Relaxed structures: amorphous Si79Ca21 oxynitride with 36% N

A learned potential made each cell by melting and quenching, and DFT then relaxed it at 0 K.

A cell of the glass, with its volume free (Ca8N22O39Si32), relaxed in r2SCAN+rVV10:
101
Lattice="10.9876 0 0 0 10.9876 0 0 0 10.9876" pbc="T T T"
N 8.71 5.318 0.017
N 1.765 9.38 0.031
N 9.216 2.546 0.099
Si 7.573 6.574 0.052
O 2.508 6.845 0.342
N 8.364 8.1 0.296
O 10.94 0.618 0.399
Si 9.279 0.932 0.359
Si 8.352 3.763 0.829
O 4.343 5.198 0.791
O 4.714 1.338 0.875
N 6.597 3.491 0.891
O 6.716 10.049 0.947
Si 9.9 7.931 1.028
Si 0.727 10.274 0.993
O 0.087 4.798 1.073
N 6.573 6.371 1.394
Si 5.805 4.904 1.506
O 10.476 9.348 1.552
O 8.591 0.541 1.843
O 4.201 9.951 1.996
Si 4.636 0.482 2.289
Si 7.343 10.612 2.349
O 1.482 10.941 2.26
Si 10.106 5.113 2.394
N 9.842 6.877 2.379
Ca 3.185 7.679 2.438
N 8.786 4.123 2.484
O 6.169 0.646 2.956
O 5.589 4.534 3.124
O 3.538 1.23 3.248
Ca 7.65 7.207 3.278
O 7.721 9.509 3.447
Si 2.112 0.52 3.614
O 3.201 5.669 3.686
Ca 7.59 2.681 3.773
O 0.029 5.287 3.795
N 1.247 7.771 3.827
Si 10.751 7.013 3.875
O 1.086 1.717 4.21
Si 4.456 4.899 4.216
O 9.292 1.6 4.702
N 2.266 10.282 4.763
O 3.893 3.533 4.95
N 9.473 7.328 4.982
O 3.753 8.098 5.038
Si 2.115 8.559 4.992
Ca 1.588 4.255 5.104
Si 10.76 1.547 5.252
Ca 8.977 9.831 5.328
O 5.302 5.877 5.42
N 6.385 3.383 5.826
O 10.896 10.984 5.834
Si 4.857 2.698 6.056
O 4.688 1.044 6.174
Si 1.429 10.458 6.232
Si 9.24 6.33 6.314
Si 4.498 7.265 6.257
O 0.3 2.502 6.501
O 9.864 4.781 6.519
Si 6.407 4.903 6.529
O 7.63 5.954 6.462
N 1.297 8.778 6.509
O 3.268 6.379 6.792
O 1.32 5.139 7.238
N 2.033 0.635 7.254
N 5.484 7.956 7.357
N 3.942 2.861 7.515
O 8.52 10.427 7.453
Si 3.64 1.13 7.577
N 10.215 6.9 7.626
Si 0.401 8.125 7.836
Si 0.845 1.722 7.911
Si 10.76 5.227 7.855
O 5.634 4.844 7.96
Si 2.387 6.058 8.104
Ca 6.511 0.251 8.177
O 10.485 0.998 8.485
O 10.722 9.414 8.56
Si 9.612 10.614 8.634
O 4.298 0.227 8.705
Si 4.399 3.98 8.69
N 1.654 7.421 8.821
O 1.652 2.492 9.004
Si 5.858 7.763 8.953
N 3.336 5.227 9.235
N 10.882 4.661 9.374
O 6.925 6.681 9.523
O 6.484 9.23 9.537
O 6.626 1.351 10.027
O 4.742 3.198 10.032
O 4.586 7.519 10.055
N 8.801 10.672 10.173
Si 1.419 7.823 10.493
Si 3.785 6.148 10.591
Ca 4.1 10.083 10.644
Si 10.373 5.534 10.661
Si 7.653 9.52 10.697
Ca 0.568 2.862 10.81
N 10.869 7.189 10.843
Si 5.753 2.294 10.928

A cell of the glass, with its volume free (Ca9N22O40Si32), relaxed in r2SCAN+rVV10:
103
Lattice="11.0256 0 0 0 11.0256 0 0 0 11.0256" pbc="T T T"
N 3.921 1.968 0.138
N 8.382 1.724 0.253
N 7.279 6.332 0.347
Si 10.923 4.903 0.381
O 1.997 0.458 0.513
Ca 6.186 0.636 0.506
Si 4.752 3.273 0.86
Si 1.114 10.202 0.946
Ca 1.276 2.689 1.03
O 6.8 9.61 1.03
O 10.148 3.69 1.124
O 9.078 8.257 1.074
Si 2.67 5.648 1.179
O 3.493 4.261 1.329
Si 3.42 0.909 1.356
Ca 5.453 7.838 1.394
Si 9.194 2.419 1.543
O 1.103 5.166 1.594
Ca 0.202 7.586 1.804
Si 8.07 9.23 1.883
N 4.312 10.66 1.905
O 10.499 1.392 1.951
N 5.751 2.54 1.96
O 3.464 6.683 2.246
N 0.541 9.976 2.433
O 2.65 1.79 2.597
O 8.891 10.41 2.656
Si 10.397 0.026 2.863
N 8.468 2.842 2.975
Si 6.836 3.083 3.077
O 7.367 8.255 3.075
Si 4.569 10.438 3.546
O 1.427 7.417 3.625
O 6.288 4.578 3.739
Si 2.981 7.375 3.733
N 4.053 8.831 3.946
Si 3.126 2.027 4.153
N 6.229 10.465 4.289
O 10.635 0.525 4.411
O 4.01 0.694 4.443
O 3.956 3.386 4.371
Si 7.069 8.971 4.492
N 6.49 2.398 4.736
Si 5.447 3.785 4.906
N 1.746 2.199 5.16
N 3.739 6.748 5.215
O 8.517 9.091 5.249
Si 6.634 0.817 5.264
Ca 8.997 3.04 5.284
Si 0.831 0.786 5.44
O 6.197 7.994 5.51
Si 4.539 8.23 5.493
O 1.938 10.659 5.626
O 8.24 0.548 5.823
O 2.337 4.738 6.261
Si 1.467 3.375 6.429
O 10.897 3.681 6.43
N 5.2 4.591 6.396
O 1.271 8.419 6.41
Si 3.729 5.587 6.492
Si 8.537 10.107 6.517
O 5.903 0.768 6.708
O 9.904 6.976 6.834
N 4.097 9.309 6.809
Si 2.347 9.624 6.802
O 0.022 0.892 6.861
O 7.803 4.115 6.995
Ca 7.771 6.662 7.212
Si 10.957 8.039 7.273
Si 6.321 4.135 7.648
N 7.332 9.573 7.633
N 9.902 9.636 7.668
O 1.833 2.833 7.933
N 3.673 6.241 8.011
Si 5.5 9.674 8.028
Si 0.041 10.983 8.213
Si 6.284 1.203 8.252
N 1.632 10.221 8.342
O 5.757 2.757 8.357
Ca 10.48 3.036 8.54
O 7.886 1.286 8.642
O 0.698 7.686 8.695
O 5.58 8.175 8.679
O 6.499 5.355 8.771
Ca 1.676 5.483 8.858
Si 8.486 9.253 8.882
N 5.326 0.03 9.031
Ca 3.184 1.341 9.085
Si 4.25 7.286 9.129
O 8.552 7.746 9.42
N 10.508 0.895 9.456
O 3.22 8.493 9.529
Si 1.641 8.816 9.487
Si 8.89 0.87 9.971
O 8.511 10.281 10.096
O 0.631 4.031 10.221
Si 6.185 5.579 10.406
O 4.894 6.628 10.49
O 5.591 4.144 10.802
O 2.395 6.271 10.78
N 0.916 9.005 10.936
N 10.181 6.254 10.975
Si 8.73 7.021 10.986

A cell of the glass, with its volume free (Ca8N22O39Si32), relaxed in r2SCAN+rVV10:
101
Lattice="10.9273 0 0 0 10.9273 0 0 0 10.9273" pbc="T T T"
N 5.228 2.179 0.022
Si 1.536 1.242 0.269
O 7.134 10.734 0.541
O 6.481 4.549 0.665
O 9.046 8.851 0.656
Si 5.36 7.876 0.788
O 4.175 8.977 1.016
O 8.961 1.703 1.167
O 9.952 6.037 1.432
O 4.801 6.452 1.36
Si 7.736 9.399 1.37
Si 3.59 10.476 1.379
Ca 10.629 10.307 1.512
Ca 8.645 4.083 1.626
O 2.391 4.44 1.607
Si 7.744 0.837 1.699
N 0.768 1.542 1.706
Si 5.208 2.079 1.706
Ca 2.317 6.731 1.732
O 6.632 8.266 1.69
Si 5.591 5.081 1.992
O 4.563 0.631 2.129
O 6.743 1.985 2.307
N 4.756 3.564 2.442
O 2.346 10.067 2.41
Si 10.126 6.788 2.797
N 8.05 10.416 2.762
Si 3.232 4.118 2.999
O 10.686 8.353 2.974
N 6.72 5.25 3.14
Si 0.865 2.243 3.19
O 10.494 3.277 3.499
O 0.387 6 3.637
O 8.747 6.96 3.615
N 2.455 2.788 3.651
N 3.52 5.599 3.667
O 3.161 8.178 3.891
Si 2.567 9.693 4.065
Si 7.69 5.912 4.256
Ca 6.429 3.12 4.495
Si 7.741 10.352 4.501
N 0.932 1.204 4.565
O 8.504 4.487 4.63
Si 10.557 8.765 4.62
N 3.648 10.915 4.656
Si 2.651 1.527 4.805
Si 3.39 6.792 4.811
N 1.081 9.597 4.946
N 6.769 0.778 4.987
Si 9.904 3.727 4.972
N 9.493 10.083 4.978
N 6.331 9.225 5.054
Si 0.508 6.17 5.298
Si 5.383 10.706 5.31
Si 0.087 0.026 5.425
O 7.119 6.616 5.575
O 10.443 7.452 5.564
O 2 6.575 5.666
O 9.443 2.41 5.814
N 10.855 4.728 5.95
Si 6.085 7.802 6.039
N 4.478 7.12 6.098
N 3.178 2.082 6.274
O 5.577 3.292 6.516
O 5.037 0.049 6.91
O 10.836 0.537 6.955
Si 4.089 3.253 7.146
Si 9.957 1.862 7.282
O 3.409 4.713 7.276
Si 3.598 0.789 7.355
Si 3.849 6.301 7.607
O 6.574 8.158 7.6
Ca 6.631 1.656 7.7
O 8.793 4.551 7.709
Si 10.475 4.683 7.662
O 2.502 10.68 7.698
O 10.842 3.056 8.02
O 8.771 1.51 8.288
O 5.308 6.051 8.334
N 4.202 1.981 8.48
N 0.069 5.976 8.507
N 2.773 7.17 8.529
Si 6.332 7.145 8.846
Si 8.038 4.675 9.135
O 6.681 3.737 9.169
O 7.664 6.295 9.325
Si 1.423 6.581 9.317
Ca 1.986 9.477 9.329
Si 3.748 1.823 10.115
Ca 9.932 2.121 10.142
N 4.125 4.534 10.25
O 5.811 7.934 10.168
O 9.013 4.246 10.334
O 0.456 0.301 10.399
Si 5.566 3.821 10.4
Ca 9.712 7.011 10.362
O 0.898 7.811 10.355
N 2.231 2.631 10.459
O 1.65 5.47 10.541
N 3.063 0.324 10.889
Si 2.641 4.243 10.874

A cell of the glass, with its volume free (Ca9N22O38Si31), relaxed in r2SCAN+rVV10:
100
Lattice="10.911 0 0 0 10.911 0 0 0 10.911" pbc="T T T"
O 1.491 6.019 0.092
O 4.097 10.646 0.13
O 9.421 2.003 0.2
Si 9.173 6.379 0.223
O 7.534 6.836 0.239
N 9.189 4.741 0.264
N 2.941 8.297 0.376
Ca 7.043 1.895 0.607
Si 4.831 3.686 0.576
O 5.174 6.84 0.85
N 1.258 0.888 0.889
O 4.785 2.1 0.944
O 3.348 4.278 0.923
Si 10.468 1.048 1.14
O 9.716 10.525 1.24
O 6.178 4.165 1.305
N 6.565 10.264 1.269
Si 2.235 5.35 1.369
Si 3.902 7.667 1.56
O 9.571 6.563 1.887
Ca 7.229 5.728 2.317
O 3.059 6.446 2.256
Ca 4.419 0.54 2.446
N 1.041 4.696 2.424
Si 1.485 1.27 2.538
N 10.724 1.835 2.691
Si 6.369 9.392 2.708
N 4.634 8.664 2.781
Ca 9.871 8.755 2.814
Si 10.54 5.639 2.915
N 7.516 8.221 3.228
N 2.595 2.364 3.298
O 1.957 10.773 3.369
Si 1.813 3.852 3.712
N 9.38 4.417 3.729
N 0.2 6.932 3.786
O 6.111 10.513 3.842
Si 10.191 2.853 3.923
O 5.222 2.34 4.159
Si 4.33 8.463 4.457
Si 3.763 2.739 4.616
O 0.605 3.404 4.714
N 3.155 4.39 4.662
O 3.176 7.217 4.681
Si 7.251 7.717 4.824
O 7.593 6.06 4.863
Si 1.37 7.347 4.851
Si 2.005 10.279 4.947
O 9.491 1.793 4.969
O 1.102 8.941 5.012
Ca 6.716 1.1 5.219
O 5.656 7.871 5.189
Si 8.785 5.013 5.289
N 3.631 9.78 5.372
Si 3.24 5.716 5.749
N 1.231 0.566 5.95
O 9.628 10.424 5.95
O 8.145 8.351 6.001
Si 10.43 0.912 6.08
O 3.469 2.047 6.095
O 9.939 5.737 6.13
N 1.647 6.311 6.176
O 8.218 3.874 6.338
N 4.458 5.642 6.867
Si 2.499 1.104 7.038
Si 0.387 5.561 6.997
Si 8.98 9.33 7.023
Si 4.283 9.854 7.049
O 5.79 10.509 6.994
O 0.895 4.063 7.232
N 7.188 1.748 7.384
N 10.161 1.938 7.441
Si 8.56 2.646 7.492
O 4.371 8.339 7.649
O 10.236 8.474 7.618
N 3.267 10.843 7.941
Ca 6.079 4.225 8.054
Si 4.43 6.783 8.097
Si 6.891 0.241 8.152
Si 0.519 2.84 8.187
N 8.183 10.078 8.247
O 1.887 1.984 8.288
O 0.02 6.106 8.458
Si 10.681 7.636 8.936
O 8.54 3.424 8.954
O 5.814 6.447 9.041
O 3.241 6.492 9.154
O 1.278 8.198 9.298
N 6.266 0.504 9.708
Ca 4.065 1.586 9.695
O 0.166 3.321 9.666
O 5.017 3.648 9.852
O 5.967 8.753 10.091
Si 2.273 7.239 10.214
Si 9.58 3.472 10.273
N 9.763 7.687 10.298
Ca 2.095 10.163 10.29
Si 6.104 7.194 10.481
Ca 8.401 9.596 10.503
Si 5.629 10.246 10.765

A cell of the glass, with its volume free (Ca8N22O39Si32), relaxed in r2SCAN+rVV10:
101
Lattice="10.9475 0 0 0 10.9475 0 0 0 10.9475" pbc="T T T"
O 9.62 5.776 0.001
O 2.711 9.328 0.023
O 7.05 1.151 0.235
O 4.444 7.148 0.225
N 4.827 10.882 0.279
N 2.028 2.472 0.506
N 6.542 5.375 0.469
N 4.919 2.86 0.601
Si 6.036 7.026 0.632
Si 8.032 2.402 0.683
N 1.196 5.337 0.715
O 9.511 1.66 0.936
Si 5.545 1.259 0.959
Si 3.541 10.215 1.125
Si 10.541 5.251 1.273
Si 5.89 4.084 1.476
O 2.457 0.272 1.825
O 9.905 3.889 1.827
N 7.201 3.106 1.941
N 1.967 7.74 2.037
Si 2.233 1.879 2.051
Si 1.589 6.181 2.183
O 6.01 7.295 2.231
Si 10.153 2.364 2.337
O 5.538 0.9 2.636
N 4.075 9.436 2.578
O 10.865 6.091 2.654
N 5.039 4.853 2.783
N 0.759 1.978 2.859
O 2.243 4.96 3.105
N 3.442 2.495 3.243
Si 2.88 8.356 3.244
Si 5.237 6.503 3.404
Si 5.384 10.122 3.39
O 6.861 9.631 3.481
Si 3.612 4.233 3.606
N 9.426 1.799 3.774
Si 4.68 1.593 3.964
N 3.783 7.095 3.998
Ca 7.806 3.326 4.105
O 8.512 5.481 4.143
Ca 8.669 10.514 4.242
Si 0.076 1.287 4.287
N 0.012 10.589 4.546
O 6.187 6.73 4.711
N 4.823 0.038 4.779
N 2.012 8.628 4.8
Ca 10.534 6.226 5.067
N 5.654 2.338 5.216
N 3.908 4.461 5.24
Si 7.48 5.99 5.229
Si 2.877 7.253 5.455
O 0.749 2.062 5.645
Si 0.906 9.638 5.576
Si 5.801 0.74 6.006
Si 5.249 3.854 5.993
O 1.781 6.171 5.987
O 7.479 0.518 6.075
N 6.904 4.646 6.212
O 8.374 6.957 6.253
O 9.762 4.519 6.545
O 3.96 7.923 6.477
O 10.871 8.714 6.62
Ca 1.964 4.048 6.747
O 1.532 10.729 6.726
O 9.899 0.786 7.04
Si 0.565 1.111 7.005
Si 8.334 4.254 7.172
Si 8.364 1.047 7.417
O 5.251 0.516 7.473
O 4.588 3.517 7.491
O 8.045 2.687 7.564
Si 7.925 7.274 7.796
Si 4.729 7.634 7.841
O 6.376 7.619 7.76
O 4.38 6.068 8.08
O 8.698 8.633 8.212
Si 10.382 8.804 8.219
O 1.096 1.864 8.292
Ca 3.275 10.824 8.422
O 7.787 0.436 8.739
Si 4.536 4.635 8.71
N 8.398 5.602 8.674
O 10.629 7.296 8.832
Ca 6.017 1.967 9.044
N 4.285 8.731 8.993
O 6.098 4.351 9.124
O 0.012 10 9.07
O 0.526 4.964 9.159
O 3.786 1.806 9.385
Si 10.124 5.893 9.38
Ca 6.495 9.762 9.749
N 3.23 4.377 9.768
O 2.286 6.938 9.765
Si 7.371 4.845 10.048
Si 1.872 5.407 10.125
Ca 0.422 0.954 10.293
O 8.153 3.415 10.316
Si 3.414 8.022 10.254
Si 3.393 2.802 10.58
O 7.007 7.894 10.681

A cell of the glass, with its volume free (Ca9N22O40Si32), relaxed in r2SCAN+rVV10:
103
Lattice="10.8001 0 0 0 10.8001 0 0 0 10.8001" pbc="T T T"
O 9.863 6.023 0.003
Ca 2.317 6.564 0.029
Si 1.376 3.456 0.105
Si 3.414 1.488 0.196
Si 9.801 1.689 0.37
O 4.54 6.211 0.556
O 0.535 2.211 0.719
Si 1.97 9.738 0.702
O 5.749 10.088 0.725
O 8.8 2.846 0.805
O 9.852 8.461 0.762
O 5.588 3.647 0.871
O 9.722 0.326 1.245
Si 10.085 6.938 1.372
O 1.722 4.243 1.521
Si 5.193 5.161 1.569
O 3.283 9.206 1.622
O 6.981 8.209 1.726
N 3.715 1.644 1.819
N 0.745 6.572 2.017
Si 4.834 2.824 2.159
O 6.579 5.699 2.222
Si 6.476 9.752 2.15
N 1.222 10.296 2.212
O 8.959 6.573 2.496
Si 10.33 10.448 2.64
Si 7.435 6.971 2.697
O 7.543 10.796 2.661
N 4.316 4.33 2.771
Si 1.248 5.247 2.828
Ca 8.319 2.062 2.89
Ca 1.602 2.033 2.979
Si 2.511 9.529 3.064
O 5.996 2.306 3.2
O 9.697 9.164 3.372
N 5.576 9.44 3.599
O 0.205 4.208 3.733
O 2 8.119 3.675
N 10.264 0.889 3.812
N 2.375 5.557 4.075
O 7.166 7.427 4.259
Si 4.041 4.745 4.4
N 4.555 6.707 4.4
N 3.146 10.167 4.538
Si 2.891 7.062 4.558
Si 5.647 7.98 4.644
Ca 8.102 10.08 4.838
Si 4.808 10.336 4.849
Si 6.049 2.376 4.858
Ca 10.685 7.983 4.916
O 3.166 3.435 5.07
Si 0.185 0.704 5.328
O 5.013 1.101 5.345
N 7.517 1.684 5.263
O 1.335 1.884 5.251
N 5.551 3.981 5.296
Si 10.581 4.474 5.312
O 9.888 5.996 5.568
N 9.093 3.812 5.839
N 5.367 9.088 6.019
Si 2.367 9.504 6
N 0.823 10.096 6.003
N 2.532 7.724 6.125
Si 2.099 2.991 6.202
Si 8.644 2.264 6.333
O 9.133 8.65 6.384
O 9.956 1.274 6.482
N 0.924 4.195 6.595
Si 8.768 5.293 6.679
Si 5.712 4.751 6.835
O 7.175 5.636 6.808
O 4.285 5.633 6.913
O 3.299 10.063 7.298
O 2.634 2.225 7.498
Si 3.124 6.714 7.478
Si 4.713 9.169 7.672
Ca 4.775 1.769 7.753
O 8.152 2.316 7.9
Si 9.258 9.133 7.888
O 8.304 10.462 7.959
O 5.753 3.738 8.076
Si 0.652 5.005 8.175
N 9.671 5.376 8.159
O 4.162 7.73 8.306
Ca 1.269 0.571 8.385
N 1.902 6.104 8.436
O 10.592 9.756 8.739
Si 8.361 0.998 8.878
N 5.635 9.793 8.865
N 9.209 7.933 9.12
Si 8.944 6.28 9.463
O 9.862 1.319 9.565
O 0.682 4.114 9.617
O 7.406 5.922 9.78
N 7.224 1.091 10.044
O 4.653 1.201 9.993
Ca 7.15 3.576 9.975
Si 10.528 8.667 10.046
Si 5.915 0.091 10.092
O 2.765 2.846 10.347
Ca 5.977 7.669 10.257
N 1.365 8.618 10.448
O 2.353 0.277 10.6
